Relaxed point defects in GaBeSiN3 (P21)

Each is one defect in a periodic cell, named by the atoms that it adds and removes. Nearby atoms may have rearranged, and its site needn't be the most stable one. Unless it was free, the lattice is the bulk crystal's, which may come from another functional.

Ga in place of one N atom (Be16Ga17N47Si16, charge -4), loosely relaxed in r2SCAN:
96
Lattice="0 9.6959 0 -4.4638 4.8479 -7.7482 -7.4422 4.8479 7.7464" pbc="T T T"
Ga -4.504 12.183 -6.875
Ga -4.363 7.315 -6.798
N -4.658 9.221 -6.765
N -4.51 14.085 -6.804
Si -5.932 14.609 -5.968
N -5.932 6.64 -5.898
Si -6.029 9.74 -5.911
N -5.979 11.479 -5.877
Be -3.39 9.875 -5.74
Be -5.885 7.268 -4.262
Si -2.729 7.449 -4.282
N -6.06 9.117 -4.286
Be -5.95 12.134 -4.262
N -5.954 13.972 -4.348
N -2.938 4.166 -4.206
N -3.374 9.244 -4.232
Si -2.993 12.087 -4.193
Be -4.404 4.899 -3.457
N -7.444 6.614 -3.483
Si -7.461 9.692 -3.456
N -7.47 11.472 -3.463
Si -7.402 14.535 -3.533
N -4.388 6.703 -3.431
Be -4.622 9.749 -3.41
N -4.513 11.586 -3.382
N -1.501 8.99 -1.968
N -7.383 13.87 -1.965
N -7.404 9.061 -1.86
Be -1.468 2.398 -1.833
N -1.468 4.12 -1.817
N -4.473 4.22 -1.82
Be -7.418 7.325 -1.829
Si -4.46 7.305 -1.827
Be -1.458 7.258 -1.838
N -4.517 9.043 -1.789
Be -7.454 12.138 -1.803
Si -4.493 12.188 -1.771
N -8.917 16.598 -1.072
N -5.927 6.791 -0.986
Ga -2.943 9.711 -0.983
N -8.932 11.527 -1.025
N -3.025 11.643 -0.964
Ga -8.89 14.631 -1.029
Ga -2.955 4.872 -0.887
N -3.009 6.799 -0.945
N -5.945 11.669 -0.936
Ga -8.924 9.62 -0.847
Ga -5.966 9.746 -0.834
Ga -5.994 14.561 -0.85
Ga -2.98 2.45 0.908
Ga -5.905 7.307 0.886
Ga -2.983 7.337 0.902
N -2.938 9.26 0.946
Ga -8.931 11.978 0.904
Ga -8.936 16.751 0.93
N -2.991 4.379 0.992
N -8.881 9.112 1.01
N -5.948 9.215 1.016
Ga -5.999 12.171 0.962
N -5.799 14.085 1.02
Ga -9.122 14.125 1.08
Be -4.412 4.879 1.831
Be -4.462 9.746 1.815
N -4.436 6.634 1.898
N -7.31 6.692 1.924
Si -7.439 9.638 1.854
Be -10.422 9.671 1.883
N -7.411 11.35 1.913
N -4.468 11.478 1.898
Si -7.215 14.619 1.945
N -10.561 16.443 1.935
N -10.436 11.344 1.963
N -4.401 9.044 3.442
N -4.407 4.185 3.51
Be -7.447 7.231 3.516
Si -4.454 7.265 3.502
N -7.464 9.034 3.478
Be -7.544 12.131 3.482
Si -4.455 12.1 3.513
N -7.21 13.968 3.54
Si -9.02 14.246 3.958
Be -5.893 4.839 4.332
N -5.883 6.676 4.321
Si -8.914 9.601 4.319
Be -5.967 9.669 4.261
N -5.897 11.493 4.311
N -8.977 16.256 4.251
N -8.897 11.299 4.403
N -5.96 9.012 5.813
N -5.962 4.187 5.927
Si -5.915 7.28 5.949
Si -5.947 12.158 5.917
N -7.386 6.792 6.775
N -7.384 11.616 6.773
Ga -7.498 14.567 6.774
Ga -7.396 9.682 6.878

Ga in place of one N atom (Be16Ga17N47Si16, charge +3, atomic moments summing to 0.6 μB), loosely relaxed in r2SCAN:
96
Lattice="0 9.6959 0 -4.4638 4.8479 -7.7482 -7.4422 4.8479 7.7464" pbc="T T T"
Ga -4.471 12.246 -7.032
Ga -4.451 7.213 -6.897
N -4.601 9.152 -6.848
N -4.46 14.106 -6.771
Si -6.029 9.622 -5.993
N -5.932 6.602 -5.9
N -5.859 11.411 -5.877
Si -5.942 14.572 -5.938
Be -4.504 11.1 -5.026
N -2.887 4.233 -4.304
Be -5.928 7.207 -4.279
Si -2.922 7.2 -4.264
N -2.874 9.001 -4.292
N -5.934 9.104 -4.329
N -5.984 13.944 -4.301
Be -6.113 12.221 -4.23
Si -2.812 12.207 -4.196
Be -4.45 4.828 -3.484
N -7.444 6.609 -3.471
N -4.394 6.661 -3.458
Si -7.416 9.675 -3.493
N -7.457 11.466 -3.474
N -4.356 11.539 -3.497
Si -7.45 14.534 -3.473
Be -4.419 9.478 -3.44
N -4.463 4.163 -1.896
N -1.48 4.172 -1.924
Be -1.458 7.287 -1.852
N -7.4 9.036 -1.895
N -4.429 8.996 -1.858
N -1.45 9.026 -1.894
Be -1.445 2.443 -1.818
Be -7.394 7.288 -1.833
Si -4.432 7.26 -1.81
Be -7.426 12.149 -1.811
Si -4.449 12.132 -1.817
N -7.453 13.892 -1.849
N -5.897 6.764 -1.004
N -2.96 6.77 -0.978
N -5.903 11.613 -1.022
N -2.981 11.624 -1.011
N -8.93 11.671 -0.971
N -8.94 16.481 -0.977
Ga -2.964 4.843 -0.946
Ga -8.881 9.729 -0.91
Ga -5.928 9.684 -0.899
Ga -2.934 9.697 -0.911
Ga -5.943 14.54 -0.905
Ga -8.993 14.558 -0.918
Ga -2.977 2.4 0.873
N -2.985 4.342 0.93
Ga -5.928 7.249 0.873
Ga -8.894 7.304 0.863
Ga -2.981 7.28 0.882
Ga -5.888 12.092 0.87
Ga -8.825 12.184 0.89
N -8.873 9.211 0.962
N -5.949 9.175 0.975
N -2.909 9.191 0.96
N -5.873 14.022 0.972
Ga -10.212 14.414 1.513
Be -4.427 4.855 1.812
N -7.451 6.515 1.818
Be -10.362 9.738 1.781
Si -7.396 9.7 1.796
Be -4.444 9.694 1.818
N -7.378 11.436 1.848
N -10.365 11.516 1.84
Si -7.28 14.476 1.85
N -4.44 6.6 1.878
N -4.434 11.429 1.876
N -10.508 16.373 1.926
N -7.438 9.07 3.415
N -4.382 4.178 3.455
Be -7.388 7.221 3.469
Si -4.451 7.249 3.483
N -4.406 9.024 3.461
Be -7.381 12.069 3.473
Si -4.424 12.09 3.474
N -7.402 13.911 3.475
Si -8.869 9.689 4.236
Be -5.919 9.664 4.228
Be -5.875 4.818 4.284
N -8.888 6.596 4.265
N -5.892 6.646 4.289
N -8.911 11.452 4.26
N -5.883 11.509 4.283
Si -8.859 14.507 4.26
N -5.971 9.018 5.824
N -5.911 4.181 5.894
Si -5.934 7.293 5.911
Si -5.916 12.146 5.897
N -7.395 6.785 6.725
N -7.392 11.618 6.697
Ga -7.454 9.692 6.777
Ga -7.412 14.575 6.81

Ga in place of one N atom (Be16Ga17N47Si16, charge +1, atomic moments summing to 0.8 μB), loosely relaxed in r2SCAN:
96
Lattice="0 9.6959 0 -4.4638 4.8479 -7.7482 -7.4422 4.8479 7.7464" pbc="T T T"
Ga -4.554 7.46 -7.026
Ga -4.527 12.095 -6.892
N -4.507 9.342 -6.768
N -4.406 14.132 -6.698
N -5.953 6.663 -5.9
Si -5.982 9.764 -5.914
N -5.967 11.504 -5.869
Si -5.945 14.624 -5.905
Be -5.964 7.276 -4.252
N -2.959 9.018 -4.268
N -5.989 9.116 -4.296
Be -5.97 12.121 -4.257
N -5.978 13.975 -4.292
N -2.948 4.112 -4.185
Si -3.037 7.21 -4.099
Si -2.992 12.036 -4.143
Si -7.453 9.694 -3.486
N -7.468 11.475 -3.496
Si -7.449 14.55 -3.49
N -7.49 16.327 -3.471
Be -4.503 4.836 -3.417
Be -4.499 9.659 -3.442
N -4.469 11.498 -3.408
N -4.52 6.674 -3.317
N -1.503 4.202 -1.857
N -1.491 9.043 -1.854
N -7.443 9.053 -1.878
Be -7.433 12.159 -1.866
N -7.43 13.906 -1.891
Be -1.514 2.458 -1.841
N -4.49 4.191 -1.822
Be -7.445 7.314 -1.826
Be -1.501 7.314 -1.776
N -4.484 9.046 -1.815
Si -4.495 12.155 -1.78
Si -4.513 7.317 -1.722
N -8.928 11.667 -1.117
N -5.955 11.648 -0.981
N -3.024 11.663 -0.965
Ga -8.931 14.572 -0.952
N -8.974 16.495 -1.015
Ga -2.992 4.887 -0.88
N -5.978 6.806 -0.93
N -3.028 6.815 -0.927
Ga -8.93 9.744 -0.912
Ga -5.98 9.73 -0.874
Ga -2.979 9.741 -0.888
Ga -5.978 14.574 -0.867
Ga -8.914 12.21 0.73
Ga -8.852 7.192 0.828
Ga -3.014 2.468 0.912
Ga -5.957 7.312 0.93
Ga -3.007 7.329 0.928
Ga -5.962 12.139 0.9
N -2.957 4.395 0.992
N -8.902 9.152 0.976
N -5.993 9.236 1.012
N -2.916 9.252 0.986
N -8.916 14.13 0.961
N -5.987 14.061 1.007
Ga -10.535 10.924 1.74
Be -4.481 4.888 1.831
Si -7.455 9.737 1.828
Be -4.477 9.746 1.838
N -7.477 11.476 1.839
Be -10.433 14.544 1.823
Si -7.435 14.562 1.831
N -7.435 6.599 1.884
N -4.481 6.631 1.887
Be -10.351 8.718 1.881
N -4.49 11.478 1.892
N -10.429 16.519 1.892
N -4.44 4.203 3.478
Be -7.459 7.249 3.478
Si -4.465 7.266 3.488
N -4.432 9.05 3.473
N -7.496 9.113 3.454
Be -7.476 12.104 3.477
Si -4.477 12.119 3.495
N -7.485 13.931 3.451
Be -5.957 4.844 4.265
N -5.942 6.685 4.261
Si -8.941 9.685 4.292
Be -5.961 9.696 4.263
N -5.945 11.54 4.3
Si -8.935 14.492 4.273
N -8.977 16.263 4.281
N -8.963 11.465 4.377
N -5.968 4.215 5.894
Si -5.975 7.314 5.876
N -5.977 9.052 5.878
Si -5.971 12.18 5.92
N -7.479 6.819 6.632
Ga -7.461 9.758 6.813
N -7.425 11.676 6.757
Ga -7.451 14.606 6.841

Ga in place of one N atom (Be16Ga17N47Si16, charge -1, atomic moments summing to 0.7 μB), loosely relaxed in r2SCAN:
96
Lattice="0 9.6959 0 -4.4638 4.8479 -7.7482 -7.4422 4.8479 7.7464" pbc="T T T"
Ga -4.47 12.14 -6.862
Ga -4.416 7.299 -6.822
N -4.493 14.049 -6.767
N -4.593 9.215 -6.722
N -5.944 6.619 -5.894
Si -6.019 9.732 -5.917
N -5.957 11.465 -5.882
Si -5.933 14.584 -5.948
Be -3.343 9.802 -5.703
Be -5.954 7.249 -4.269
N -5.986 9.105 -4.288
Be -5.949 12.104 -4.266
N -5.951 13.946 -4.33
N -2.938 4.177 -4.222
Si -2.987 7.22 -4.231
N -2.983 9.019 -4.202
Si -2.974 12.112 -4.202
Si -7.434 9.689 -3.469
N -7.46 11.465 -3.471
Si -7.411 14.522 -3.536
N -7.459 16.305 -3.488
Be -4.466 4.829 -3.449
N -4.452 6.671 -3.409
Be -4.486 9.669 -3.409
N -4.444 11.522 -3.404
N -7.397 13.877 -1.955
N -1.478 9.046 -1.864
N -7.391 9.053 -1.878
Be -1.47 2.467 -1.792
N -4.481 4.201 -1.828
N -1.469 4.207 -1.848
Be -7.417 7.329 -1.84
Si -4.475 7.297 -1.784
Be -1.478 7.299 -1.805
N -4.477 9.035 -1.814
Be -7.451 12.138 -1.81
Si -4.477 12.166 -1.78
Ga -8.939 14.679 -1.16
N -8.932 16.621 -1.086
N -5.936 6.786 -0.974
N -3.005 6.805 -0.956
N -8.943 11.544 -1.021
N -5.934 11.658 -0.962
N -3.006 11.66 -0.958
Ga -2.971 4.875 -0.886
Ga -8.911 9.635 -0.892
Ga -5.956 9.739 -0.861
Ga -2.964 9.73 -0.901
Ga -5.999 14.553 -0.85
Ga -2.99 2.447 0.918
Ga -8.906 7.132 0.892
Ga -5.905 7.308 0.898
Ga -2.977 7.318 0.912
Ga -8.983 11.925 0.912
Ga -5.984 12.154 0.931
Ga -9.092 14.102 0.926
N -2.98 4.375 0.989
N -8.897 9.138 0.986
N -5.954 9.217 0.998
N -2.938 9.241 0.972
N -5.868 14.077 1.043
Be -4.429 4.876 1.833
Si -7.44 9.662 1.819
Be -4.466 9.737 1.82
N -4.44 6.622 1.892
N -7.336 6.709 1.941
Be -10.438 9.645 1.857
N -7.423 11.38 1.888
N -4.478 11.473 1.891
Si -7.272 14.647 1.947
N -10.485 16.341 1.941
N -10.491 11.33 1.962
N -4.411 9.038 3.443
N -4.41 4.19 3.501
Be -7.41 7.295 3.516
Si -4.45 7.256 3.496
N -7.486 9.093 3.458
Be -7.435 12.093 3.475
Si -4.459 12.105 3.498
N -7.385 13.957 3.562
Be -5.98 9.671 4.223
Be -5.924 4.846 4.331
N -5.9 6.67 4.31
Si -8.923 9.679 4.286
N -8.967 11.463 4.304
N -5.93 11.527 4.292
Si -8.909 14.521 4.264
N -8.963 16.303 4.303
N -5.998 9.018 5.762
N -5.977 4.212 5.911
Si -5.922 7.293 5.938
Si -5.966 12.187 5.91
N -7.399 6.816 6.779
N -7.399 11.63 6.76
Ga -7.386 9.695 6.878
Ga -7.448 14.589 6.865

Ga in place of one Be atom (Be15Ga17N48Si16, charge +1), loosely relaxed in r2SCAN:
96
Lattice="0 9.6959 0 -4.4638 4.8479 -7.7482 -7.4422 4.8479 7.7464" pbc="T T T"
Ga -4.467 7.291 -6.865
Ga -4.465 12.14 -6.856
N -4.486 9.216 -6.762
N -4.487 14.066 -6.763
N -5.948 6.614 -5.895
Si -5.949 9.727 -5.942
N -5.95 11.462 -5.898
Si -5.948 14.575 -5.94
N -2.953 4.183 -4.289
Be -5.952 7.253 -4.274
Si -3.025 7.263 -4.263
N -2.937 9.039 -4.285
N -5.979 9.101 -4.311
Be -5.954 12.1 -4.279
Si -2.993 12.103 -4.268
N -5.977 13.944 -4.312
Be -4.473 4.826 -3.48
N -7.452 6.613 -3.471
Si -7.432 9.685 -3.494
Be -4.474 9.682 -3.477
N -7.475 11.463 -3.474
N -4.44 11.522 -3.45
Si -7.431 14.523 -3.498
N -4.455 6.679 -3.444
N -4.462 4.192 -1.862
N -1.481 4.189 -1.879
N -7.427 9.045 -1.889
N -4.464 9.039 -1.863
N -1.479 9.046 -1.893
N -7.428 13.892 -1.89
Be -1.49 2.454 -1.812
Be -7.421 7.303 -1.817
Si -4.471 7.305 -1.811
Be -1.517 7.305 -1.78
Be -7.433 12.15 -1.833
Si -4.463 12.151 -1.824
N -5.929 6.794 -0.994
N -3.013 6.804 -0.967
N -8.964 11.649 -0.995
N -5.925 11.641 -1.011
N -3.007 11.647 -0.978
N -8.938 16.496 -0.958
Ga -2.97 4.873 -0.898
Ga -8.913 9.724 -0.913
Ga -5.951 9.715 -0.901
Ga -2.972 9.719 -0.899
Ga -8.914 14.566 -0.914
Ga -5.952 14.567 -0.906
Ga -5.917 12.151 0.845
Ga -2.979 2.447 0.894
Ga -8.945 7.297 0.906
Ga -5.933 7.291 0.881
Ga -2.988 7.299 0.908
Ga -8.969 12.155 0.856
N -2.947 4.375 0.972
N -8.911 9.218 0.96
N -5.968 9.21 0.981
N -2.947 9.228 0.972
N -8.894 14.078 0.969
N -5.977 14.071 0.988
N -7.439 11.435 1.737
Be -4.461 4.881 1.816
N -7.434 6.638 1.847
Be -10.427 9.725 1.811
Si -7.442 9.693 1.774
Be -4.466 9.725 1.817
Be -10.427 14.576 1.81
Si -7.436 14.612 1.779
N -4.473 6.617 1.884
N -10.425 11.474 1.881
N -4.478 11.474 1.886
N -10.43 16.312 1.876
N -7.475 9.134 3.433
N -7.466 14.044 3.445
N -4.425 4.192 3.47
Be -7.438 7.254 3.47
Si -4.457 7.257 3.487
N -4.425 9.038 3.467
Ga -7.44 12.111 3.507
Si -4.407 12.112 3.487
Be -5.923 4.872 4.281
N -5.926 6.689 4.298
Si -8.96 9.637 4.259
Be -5.917 9.642 4.279
N -9.046 11.432 4.322
Si -8.963 14.569 4.266
N -8.978 16.331 4.274
N -5.836 11.491 4.353
N -5.953 4.188 5.884
Si -5.962 7.305 5.929
N -5.957 9.038 5.893
Si -5.923 12.156 5.981
N -7.42 6.789 6.748
N -7.412 11.643 6.746
Ga -7.447 9.713 6.853
Ga -7.445 14.561 6.853

Ga in place of one Be atom (Be15Ga17N48Si16, charge -1), loosely relaxed in r2SCAN:
96
Lattice="0 9.6959 0 -4.4638 4.8479 -7.7482 -7.4422 4.8479 7.7464" pbc="T T T"
Ga -4.492 7.31 -6.883
Ga -4.506 12.059 -6.869
N -4.507 9.235 -6.75
N -4.81 13.898 -6.753
N -5.962 6.607 -5.884
Si -5.973 9.714 -5.919
N -5.986 11.433 -5.865
Si -6.077 14.561 -5.901
N -2.935 4.191 -4.293
Be -5.963 7.261 -4.263
N -5.989 9.094 -4.286
Be -5.972 12.101 -4.263
Si -2.972 12.104 -4.264
N -6.019 13.962 -4.266
Si -2.973 7.305 -4.225
N -2.936 9.078 -4.239
Be -4.472 4.841 -3.481
Si -7.458 9.678 -3.464
Be -4.465 9.696 -3.457
N -7.476 11.464 -3.463
Si -7.463 14.538 -3.458
N -7.484 16.319 -3.459
N -4.433 6.692 -3.431
N -4.438 11.541 -3.445
N -4.469 4.204 -1.858
N -1.496 4.214 -1.898
N -7.482 9.071 -1.856
N -1.42 9.08 -1.852
N -7.43 13.905 -1.861
Be -1.487 2.465 -1.833
Be -7.465 7.335 -1.806
Si -4.471 7.329 -1.799
Be -1.456 7.339 -1.809
N -4.469 9.06 -1.843
Be -7.44 12.151 -1.819
Si -4.468 12.159 -1.81
N -5.932 6.814 -0.981
N -3.005 6.827 -0.963
N -5.928 11.647 -0.995
N -8.938 11.694 -0.998
N -3.006 11.66 -0.98
N -8.972 16.479 -0.99
Ga -2.968 4.895 -0.909
Ga -5.988 9.714 -0.879
Ga -2.935 9.723 -0.894
Ga -8.927 14.564 -0.902
Ga -5.956 14.582 -0.889
Ga -9.091 9.731 -0.827
Ga -2.991 2.451 0.893
Ga -8.9 7.226 0.888
Ga -5.942 7.311 0.909
Ga -2.994 7.318 0.921
Ga -5.938 12.14 0.884
Ga -8.912 12.163 0.876
N -2.952 4.374 0.959
N -8.577 9.07 0.959
N -5.869 9.234 1.014
N -3.052 9.245 0.992
N -8.893 14.09 0.972
N -5.97 14.062 0.984
Ga -10.424 9.734 1.412
Be -4.46 4.876 1.817
Si -7.311 9.714 1.846
Be -4.462 9.739 1.822
Be -10.42 14.569 1.837
Si -7.428 14.566 1.812
N -7.408 6.589 1.873
N -4.474 6.614 1.893
N -7.426 11.454 1.852
N -4.469 11.482 1.883
N -10.431 11.625 1.891
N -10.429 16.321 1.872
N -4.413 4.191 3.436
N -7.48 13.937 3.423
Be -7.431 7.254 3.483
Si -4.462 7.254 3.501
N -4.431 9.036 3.494
N -7.438 9.11 3.476
Be -7.438 12.106 3.465
Si -4.464 12.108 3.487
Be -5.948 4.809 4.22
Si -8.924 9.694 4.241
N -8.96 6.629 4.269
N -5.925 6.68 4.302
Be -5.942 9.675 4.285
N -8.967 11.477 4.272
N -5.92 11.481 4.272
Si -8.905 14.543 4.287
N -5.955 4.121 5.707
Si -5.958 7.315 5.934
N -5.956 9.048 5.896
Si -5.961 12.133 5.892
N -7.448 6.848 6.727
N -7.416 11.619 6.736
Ga -7.456 9.701 6.843
Ga -7.265 4.885 6.944

Ga in place of one Si atom (Be16Ga17N48Si15, charge -3), loosely relaxed in r2SCAN:
96
Lattice="0 9.6959 0 -4.4638 4.8479 -7.7482 -7.4422 4.8479 7.7464" pbc="T T T"
Ga -4.506 7.291 -6.854
Ga -4.463 12.173 -6.828
N -4.508 14.098 -6.753
N -4.48 9.224 -6.744
Si -5.985 14.619 -5.951
N -6.031 6.652 -5.936
Si -5.937 9.743 -5.924
N -5.93 11.482 -5.862
N -2.931 4.198 -4.282
Be -5.985 7.255 -4.306
Si -2.964 7.261 -4.275
N -2.929 9.046 -4.284
N -5.977 9.106 -4.299
N -5.991 13.971 -4.316
Be -5.928 12.104 -4.233
Si -2.995 12.108 -4.219
Be -4.458 4.829 -3.499
N -4.43 6.68 -3.472
Si -7.451 9.66 -3.495
Be -4.458 9.714 -3.459
N -7.499 11.435 -3.497
Si -7.449 14.52 -3.482
N -4.434 11.553 -3.386
N -7.462 16.301 -3.412
N -4.468 4.22 -1.9
N -1.496 4.205 -1.859
N -7.454 9.01 -1.895
N -4.451 9.02 -1.892
N -1.459 9.017 -1.9
Be -7.461 12.112 -1.858
N -7.437 13.88 -1.878
Be -1.467 2.432 -1.841
Be -7.434 7.286 -1.811
Si -4.469 7.295 -1.834
Be -1.479 7.292 -1.834
Si -4.472 12.17 -1.614
N -6.063 11.545 -1.146
N -2.868 11.559 -1.085
N -5.924 6.778 -1.018
N -3.007 6.799 -0.984
N -8.969 11.652 -0.987
N -8.971 16.496 -0.956
Ga -2.993 4.86 -0.883
Ga -8.928 9.723 -0.91
Ga -5.955 9.685 -0.919
Ga -2.958 9.686 -0.913
Ga -5.945 14.545 -0.891
Ga -8.913 14.574 -0.893
Ga -5.697 12.219 0.753
Ga -3.264 12.207 0.768
Ga -8.96 7.34 0.921
Ga -5.942 7.272 0.873
Ga -2.982 7.272 0.914
N -9.022 9.231 0.915
N -5.823 9.153 0.901
Ga -8.875 12.163 0.897
N -2.918 4.453 0.996
N -2.928 9.186 0.959
N -8.919 14.113 0.977
N -6.002 14.189 0.997
Be -4.476 4.884 1.812
Be -10.415 9.744 1.791
Be -4.458 9.667 1.826
Ga -7.373 9.782 1.804
N -7.318 11.666 1.796
Be -10.42 14.587 1.817
Si -7.451 14.615 1.809
N -4.476 6.615 1.891
N -7.457 6.668 1.862
N -10.421 11.498 1.858
N -10.444 16.326 1.906
N -4.459 11.302 2.057
Be -7.392 12.144 3.413
N -7.465 13.989 3.444
N -4.436 4.159 3.468
Si -4.473 7.236 3.492
Be -7.452 7.29 3.485
N -4.43 8.994 3.505
Si -4.465 12.053 3.533
N -7.45 9.061 3.574
Be -5.961 4.826 4.267
N -5.928 6.665 4.313
Si -8.914 9.671 4.265
Be -5.983 9.665 4.302
N -8.959 11.461 4.256
Si -8.924 14.537 4.253
N -8.952 16.31 4.254
N -5.943 11.521 4.354
N -5.973 4.192 5.881
Si -5.953 7.305 5.941
N -5.956 9.04 5.929
Si -5.966 12.157 5.959
N -7.41 6.797 6.748
N -7.426 11.646 6.784
Ga -7.46 9.714 6.87
Ga -7.453 14.572 6.854

Ga in place of one Si atom (Be16Ga17N48Si15, charge -1), loosely relaxed in r2SCAN:
96
Lattice="0 9.6959 0 -4.4638 4.8479 -7.7482 -7.4422 4.8479 7.7464" pbc="T T T"
Ga -4.452 7.289 -6.868
Ga -4.46 12.141 -6.856
N -4.488 9.222 -6.759
N -4.503 14.055 -6.768
N -5.952 6.615 -5.899
Si -5.948 9.724 -5.939
N -5.952 11.46 -5.898
Si -5.95 14.577 -5.943
N -2.93 4.214 -4.274
Be -5.956 7.229 -4.251
Ga -2.985 7.269 -4.254
N -5.981 9.106 -4.31
N -2.96 9.204 -4.287
Be -5.953 12.108 -4.279
Si -2.967 12.128 -4.254
N -5.994 13.939 -4.318
Be -4.485 4.855 -3.46
Si -7.437 9.678 -3.5
Be -4.44 9.706 -3.491
N -7.472 11.461 -3.477
Si -7.442 14.528 -3.499
N -7.491 16.306 -3.469
N -4.579 6.615 -3.387
N -4.442 11.558 -3.445
N -1.475 4.185 -1.874
N -7.431 9.044 -1.892
N -4.472 9.035 -1.864
N -1.478 9.049 -1.897
N -7.428 13.894 -1.891
Be -1.479 2.459 -1.827
N -4.473 4.189 -1.838
Be -7.442 7.3 -1.815
Si -4.499 7.292 -1.816
Be -1.46 7.292 -1.844
Be -7.435 12.148 -1.83
Si -4.47 12.157 -1.811
N -5.952 6.802 -0.956
N -3.018 6.803 -0.983
N -5.932 11.637 -0.994
N -3.012 11.642 -0.978
N -8.945 11.657 -1.002
N -8.957 16.496 -0.978
Ga -2.964 4.878 -0.912
Ga -8.917 9.729 -0.909
Ga -5.955 9.71 -0.896
Ga -2.968 9.709 -0.915
Ga -8.918 14.568 -0.908
Ga -5.961 14.573 -0.886
Ga -2.984 2.446 0.896
Ga -8.932 7.297 0.896
Ga -5.955 7.297 0.908
Ga -2.987 7.294 0.892
Ga -8.941 12.144 0.888
Ga -5.95 12.137 0.891
N -2.947 4.376 0.968
N -8.876 9.214 0.956
N -5.968 9.222 0.991
N -2.951 9.224 0.968
N -8.895 14.079 0.966
N -5.977 14.063 0.995
N -10.42 11.413 1.745
Be -4.467 4.874 1.818
Be -10.417 9.734 1.794
Si -7.434 9.728 1.81
Be -4.466 9.725 1.815
Be -10.424 14.609 1.839
Si -7.441 14.573 1.815
N -7.441 6.612 1.861
N -4.473 6.618 1.882
N -7.436 11.463 1.853
N -4.473 11.469 1.882
N -10.424 16.352 1.877
N -7.454 9.086 3.433
N -7.475 13.96 3.444
N -4.428 4.188 3.466
Be -7.445 7.263 3.474
Si -4.46 7.25 3.489
N -4.428 9.032 3.467
Be -7.451 12.077 3.495
Si -4.464 12.1 3.492
Si -8.945 14.562 4.245
Be -5.959 4.827 4.269
N -8.951 6.651 4.281
N -5.921 6.677 4.299
Si -8.906 9.689 4.264
Be -5.95 9.676 4.267
N -8.833 11.424 4.337
N -5.913 11.525 4.306
N -5.955 4.192 5.892
Si -5.957 7.302 5.929
N -5.956 9.04 5.888
Si -5.954 12.151 5.936
N -7.425 6.795 6.732
N -7.404 11.642 6.77
Ga -7.452 14.567 6.85
Ga -7.448 9.718 6.856

Ga in place of one Si atom (Be16Ga17N48Si15, charge -2, atomic moments summing to 0.6 μB), loosely relaxed in r2SCAN:
96
Lattice="0 9.6959 0 -4.4638 4.8479 -7.7482 -7.4422 4.8479 7.7464" pbc="T T T"
Ga -4.483 7.293 -6.854
Ga -4.46 12.162 -6.841
N -4.505 14.086 -6.754
N -4.484 9.222 -6.748
N -6.006 6.641 -5.926
Si -5.941 9.739 -5.93
N -5.938 11.476 -5.878
Si -5.97 14.602 -5.949
N -2.933 4.195 -4.278
Be -5.972 7.254 -4.297
Si -2.965 7.256 -4.27
N -2.931 9.041 -4.285
N -5.978 9.103 -4.305
Be -5.943 12.104 -4.258
N -5.986 13.964 -4.316
Si -2.981 12.109 -4.243
Be -4.456 4.83 -3.493
N -4.433 6.676 -3.467
Si -7.446 9.667 -3.494
Be -4.456 9.691 -3.475
N -7.484 11.446 -3.482
Si -7.445 14.521 -3.486
N -4.436 11.54 -3.425
N -7.469 16.303 -3.439
N -4.467 4.203 -1.887
N -1.501 4.202 -1.853
N -7.443 9.026 -1.892
N -4.454 9.027 -1.893
N -1.469 9.03 -1.893
N -7.432 13.884 -1.881
Be -1.484 2.445 -1.825
Be -7.435 7.292 -1.817
Si -4.471 7.298 -1.832
Be -1.482 7.296 -1.831
Be -7.445 12.128 -1.837
Si -4.471 12.156 -1.746
N -5.99 11.592 -1.079
N -5.926 6.78 -1.016
N -3.013 6.802 -0.98
N -2.948 11.599 -1.035
N -8.962 11.652 -0.983
N -8.966 16.496 -0.972
Ga -2.99 4.867 -0.884
Ga -8.93 9.721 -0.908
Ga -5.947 9.694 -0.911
Ga -2.966 9.696 -0.909
Ga -8.914 14.574 -0.896
Ga -5.948 14.551 -0.892
Ga -3.143 2.485 0.841
Ga -5.797 12.199 0.823
Ga -8.954 7.326 0.908
Ga -5.938 7.282 0.879
Ga -2.987 7.285 0.909
N -9.027 9.217 0.913
N -5.826 9.167 0.907
Ga -8.897 12.162 0.899
N -2.93 4.425 0.991
N -2.931 9.204 0.963
N -8.914 14.108 0.974
N -5.988 14.156 0.996
Be -4.472 4.885 1.818
Be -10.416 9.734 1.79
Be -4.46 9.683 1.812
Ga -7.397 9.759 1.811
N -7.361 11.645 1.82
Be -10.418 14.582 1.815
Si -7.448 14.607 1.81
N -4.47 6.615 1.895
N -7.45 6.657 1.862
N -10.423 11.487 1.866
N -10.439 16.319 1.895
N -4.467 11.366 1.99
Be -7.413 12.14 3.43
N -7.468 13.988 3.446
N -4.432 4.17 3.469
Si -4.467 7.245 3.496
Be -7.449 7.286 3.494
N -4.427 9.012 3.493
Si -4.468 12.073 3.52
N -7.454 9.054 3.58
Be -5.961 4.832 4.269
N -5.922 6.668 4.316
Si -8.915 9.669 4.27
Be -5.982 9.66 4.297
N -8.962 11.46 4.266
N -5.937 11.523 4.333
Si -8.929 14.535 4.254
N -8.968 16.308 4.272
N -5.971 4.193 5.876
Si -5.953 7.306 5.943
N -5.954 9.039 5.925
Si -5.963 12.156 5.946
N -7.417 6.795 6.751
N -7.423 11.645 6.772
Ga -7.457 9.715 6.865
Ga -7.448 14.566 6.855
